Relaxed crystal structures

Ti15SiO32 (P1), relaxed in r2SCAN:
{"group": "P1", "cell": {"a": 6.988, "b": 6.997, "c": 9.592, "alpha": 84.04, "beta": 82.6, "gamma": 86.95}, "sites": [["Ti", "1a", 0, 0, 0], ["Ti", "1a", -0.0021, 0.015, 0.4952], ["Ti", "1a", 0.161, 0.2789, 0.2203], ["Ti", "1a", 0.2137, 0.7255, 0.2191], ["Ti", "1a", 0.219, 0.7186, 0.7187], ["Ti", "1a", 0.4384, 0.0735, 0.5021], ["Ti", "1a", 0.4483, 0.0606, 0.9957], ["Ti", "1a", 0.4917, 0.5205, 0.4942], ["Ti", "1a", 0.5019, 0.5092, -0.0023], ["Ti", "1a", 0.6599, 0.7777, 0.7244], ["Ti", "1a", 0.6646, 0.7789, 0.2228], ["Ti", "1a", 0.7124, 0.226, 0.2231], ["Ti", "1a", 0.7256, 0.2324, 0.7238], ["Ti", "1a", 0.9506, 0.5639, 0.4998], ["Ti", "1a", 0.9544, 0.5525, 0.9875], ["Si", "1a", 0.1538, 0.2419, 0.7366], ["O", "1a", 0.0006, 0.3035, 0.5993], ["O", "1a", 0.0474, 0.8152, 0.3827], ["O", "1a", 0.0604, 0.7956, 0.8873], ["O", "1a", 0.1056, 0.483, 0.3279], ["O", "1a", 0.1172, 0.4615, 0.8123], ["O", "1a", 0.1843, 0.9992, 0.6413], ["O", "1a", 0.1892, 0.9932, 0.1324], ["O", "1a", 0.2314, 0.5339, 0.0801], ["O", "1a", 0.2281, 0.588, 0.5582], ["O", "1a", 0.2407, 0.1181, 0.3895], ["O", "1a", 0.2454, 0.1157, 0.884], ["O", "1a", 0.3838, 0.2723, 0.6374], ["O", "1a", 0.4198, 0.6708, 0.3221], ["O", "1a", 0.4229, 0.6614, 0.8274], ["O", "1a", 0.4316, 0.2489, 0.1356], ["O", "1a", 0.4771, 0.7925, 0.0786], ["O", "1a", 0.4825, 0.804, 0.5852], ["O", "1a", 0.5482, 0.3107, 0.3914], ["O", "1a", 0.5608, 0.3035, 0.8896], ["O", "1a", 0.603, 0.9849, 0.33], ["O", "1a", 0.611, 0.9822, 0.8288], ["O", "1a", 0.6894, 0.4871, 0.6291], ["O", "1a", 0.6897, 0.4913, 0.1332], ["O", "1a", 0.7274, 0.0659, 0.58], ["O", "1a", 0.7318, 0.0354, 0.0828], ["O", "1a", 0.7434, 0.6226, 0.3883], ["O", "1a", 0.7495, 0.612, 0.8853], ["O", "1a", 0.9154, 0.1769, 0.3308], ["O", "1a", 0.9217, 0.7617, 0.6322], ["O", "1a", 0.9311, 0.1582, 0.8285], ["O", "1a", 0.9335, 0.7468, 0.1307], ["O", "1a", 0.9779, 0.2881, 0.0808]]}

Zr15SiO32 (P1), relaxed in r2SCAN:
{"group": "P1", "cell": {"a": 7.402, "b": 7.484, "c": 10.268, "alpha": 84.07, "beta": 82.87, "gamma": 87.55}, "sites": [["Zr", "1a", 0, 0, 0], ["Zr", "1a", -0.0011, 0.0077, 0.5002], ["Zr", "1a", 0.1667, 0.2622, 0.2265], ["Zr", "1a", 0.2088, 0.7204, 0.2242], ["Zr", "1a", 0.2161, 0.7168, 0.7211], ["Zr", "1a", 0.4439, 0.0583, 0.5097], ["Zr", "1a", 0.4576, 0.0511, 0.9975], ["Zr", "1a", 0.4911, 0.5145, 0.4994], ["Zr", "1a", 0.5013, 0.5085, 0.0016], ["Zr", "1a", 0.6697, 0.7637, 0.7299], ["Zr", "1a", 0.6704, 0.7633, 0.2294], ["Zr", "1a", 0.7063, 0.2193, 0.2302], ["Zr", "1a", 0.7289, 0.2274, 0.732], ["Zr", "1a", 0.9622, 0.5472, 0.5033], ["Zr", "1a", 0.9615, 0.54, 0.9966], ["Si", "1a", 0.1587, 0.2508, 0.7484], ["O", "1a", 0.0115, 0.2867, 0.6128], ["O", "1a", 0.0445, 0.8042, 0.3846], ["O", "1a", 0.0577, 0.7859, 0.8903], ["O", "1a", 0.1125, 0.4749, 0.3318], ["O", "1a", 0.1218, 0.4498, 0.8157], ["O", "1a", 0.1949, 0.9779, 0.6325], ["O", "1a", 0.1985, 0.9929, 0.1291], ["O", "1a", 0.2245, 0.5185, 0.086], ["O", "1a", 0.2247, 0.5765, 0.5621], ["O", "1a", 0.244, 0.1039, 0.3894], ["O", "1a", 0.2477, 0.1158, 0.879], ["O", "1a", 0.3708, 0.2649, 0.6472], ["O", "1a", 0.4231, 0.6612, 0.3279], ["O", "1a", 0.4239, 0.6593, 0.8352], ["O", "1a", 0.4422, 0.2475, 0.1377], ["O", "1a", 0.4734, 0.7769, 0.0861], ["O", "1a", 0.4856, 0.7832, 0.592], ["O", "1a", 0.547, 0.2972, 0.3996], ["O", "1a", 0.5646, 0.294, 0.8952], ["O", "1a", 0.607, 0.9756, 0.3376], ["O", "1a", 0.6267, 0.9739, 0.8376], ["O", "1a", 0.6974, 0.4803, 0.6329], ["O", "1a", 0.7008, 0.4914, 0.1355], ["O", "1a", 0.7214, 0.0513, 0.5905], ["O", "1a", 0.7268, 0.0217, 0.0903], ["O", "1a", 0.7458, 0.6076, 0.3921], ["O", "1a", 0.7526, 0.5964, 0.8875], ["O", "1a", 0.9174, 0.1744, 0.3398], ["O", "1a", 0.931, 0.754, 0.6337], ["O", "1a", 0.9466, 0.158, 0.8301], ["O", "1a", 0.9438, 0.7438, 0.1323], ["O", "1a", 0.9721, 0.2706, 0.0885]]}

Zr15GeO32 (P1), relaxed in r2SCAN:
{"group": "P1", "cell": {"a": 7.43, "b": 7.46, "c": 10.281, "alpha": 84.25, "beta": 83.09, "gamma": 87.79}, "sites": [["Zr", "1a", 0, 0, 0], ["Zr", "1a", 0.0008, 0.0134, 0.4999], ["Zr", "1a", 0.1681, 0.2622, 0.2245], ["Zr", "1a", 0.2095, 0.7204, 0.2232], ["Zr", "1a", 0.2169, 0.718, 0.7202], ["Zr", "1a", 0.4522, 0.0596, 0.5042], ["Zr", "1a", 0.459, 0.0501, 0.9986], ["Zr", "1a", 0.4948, 0.5171, 0.4977], ["Zr", "1a", 0.5012, 0.51, -0.0003], ["Zr", "1a", 0.671, 0.7644, 0.7264], ["Zr", "1a", 0.6718, 0.762, 0.226], ["Zr", "1a", 0.709, 0.2206, 0.2266], ["Zr", "1a", 0.7208, 0.2281, 0.7287], ["Zr", "1a", 0.9638, 0.5523, 0.5013], ["Zr", "1a", 0.9632, 0.5403, 0.9929], ["Ge", "1a", 0.164, 0.2379, 0.7382], ["O", "1a", 0.0014, 0.2842, 0.6012], ["O", "1a", 0.0538, 0.8058, 0.386], ["O", "1a", 0.0628, 0.7859, 0.8903], ["O", "1a", 0.1079, 0.4759, 0.3292], ["O", "1a", 0.1167, 0.4547, 0.814], ["O", "1a", 0.1988, 0.9945, 0.6402], ["O", "1a", 0.1996, 0.9935, 0.1311], ["O", "1a", 0.2251, 0.5178, 0.0844], ["O", "1a", 0.2268, 0.5704, 0.5629], ["O", "1a", 0.2459, 0.1107, 0.3912], ["O", "1a", 0.2474, 0.1111, 0.886], ["O", "1a", 0.3994, 0.2681, 0.6416], ["O", "1a", 0.425, 0.6572, 0.3252], ["O", "1a", 0.4255, 0.6554, 0.8308], ["O", "1a", 0.4437, 0.2491, 0.1374], ["O", "1a", 0.4725, 0.7764, 0.0846], ["O", "1a", 0.4816, 0.7854, 0.5893], ["O", "1a", 0.5578, 0.2992, 0.3967], ["O", "1a", 0.5659, 0.2947, 0.895], ["O", "1a", 0.6052, 0.9763, 0.3329], ["O", "1a", 0.6148, 0.9755, 0.8323], ["O", "1a", 0.7015, 0.4881, 0.6323], ["O", "1a", 0.7024, 0.4924, 0.1334], ["O", "1a", 0.7235, 0.0467, 0.587], ["O", "1a", 0.7266, 0.0201, 0.0876], ["O", "1a", 0.7476, 0.6155, 0.3917], ["O", "1a", 0.7513, 0.605, 0.8879], ["O", "1a", 0.9202, 0.1675, 0.3355], ["O", "1a", 0.9371, 0.7599, 0.6337], ["O", "1a", 0.9347, 0.1503, 0.8289], ["O", "1a", 0.9452, 0.7452, 0.1315], ["O", "1a", 0.9719, 0.2705, 0.0867]]}

Hf15SnO32 (P1), relaxed in r2SCAN:
{"group": "P1", "cell": {"a": 7.406, "b": 7.413, "c": 10.231, "alpha": 83.53, "beta": 83.27, "gamma": 88.53}, "sites": [["Hf", "1a", 0, 0, 0], ["Hf", "1a", 0.001, 0.0048, 0.4975], ["Hf", "1a", 0.1675, 0.254, 0.222], ["Hf", "1a", 0.2094, 0.7115, 0.2219], ["Hf", "1a", 0.2116, 0.7115, 0.7209], ["Hf", "1a", 0.4595, 0.0474, 0.4975], ["Hf", "1a", 0.4599, 0.0447, 0.9989], ["Hf", "1a", 0.5004, 0.5067, 0.4977], ["Hf", "1a", 0.501, 0.5042, -0.0022], ["Hf", "1a", 0.6686, 0.7554, 0.7223], ["Hf", "1a", 0.6685, 0.7531, 0.2225], ["Hf", "1a", 0.7091, 0.213, 0.2222], ["Hf", "1a", 0.7098, 0.2139, 0.7232], ["Hf", "1a", 0.9615, 0.5463, 0.4989], ["Hf", "1a", 0.9605, 0.5428, 0.9962], ["Sn", "1a", 0.1679, 0.245, 0.7255], ["O", "1a", -0.0267, 0.2696, 0.5865], ["O", "1a", 0.0765, 0.7914, 0.3936], ["O", "1a", 0.0762, 0.7872, 0.8942], ["O", "1a", 0.0922, 0.468, 0.3252], ["O", "1a", 0.0946, 0.4665, 0.8221], ["O", "1a", 0.2036, 0.9897, 0.6365], ["O", "1a", 0.2014, 0.988, 0.136], ["O", "1a", 0.2243, 0.5103, 0.0836], ["O", "1a", 0.2256, 0.5216, 0.5791], ["O", "1a", 0.2455, 0.1208, 0.3942], ["O", "1a", 0.245, 0.1181, 0.8975], ["O", "1a", 0.4384, 0.251, 0.6366], ["O", "1a", 0.4242, 0.6365, 0.3243], ["O", "1a", 0.4247, 0.6369, 0.825], ["O", "1a", 0.4447, 0.246, 0.1367], ["O", "1a", 0.4671, 0.7684, 0.0838], ["O", "1a", 0.47, 0.7713, 0.5841], ["O", "1a", 0.5771, 0.2907, 0.3958], ["O", "1a", 0.5759, 0.2895, 0.8953], ["O", "1a", 0.592, 0.9684, 0.3254], ["O", "1a", 0.5924, 0.9685, 0.8255], ["O", "1a", 0.7034, 0.488, 0.6351], ["O", "1a", 0.7022, 0.4886, 0.1352], ["O", "1a", 0.724, 0.0171, 0.584], ["O", "1a", 0.7243, 0.0105, 0.0847], ["O", "1a", 0.7466, 0.6228, 0.3945], ["O", "1a", 0.7461, 0.6203, 0.8939], ["O", "1a", 0.9227, 0.1379, 0.3262], ["O", "1a", 0.9436, 0.7497, 0.6352], ["O", "1a", 0.9219, 0.1346, 0.8273], ["O", "1a", 0.9448, 0.7445, 0.1353], ["O", "1a", 0.9666, 0.2674, 0.0845]]}
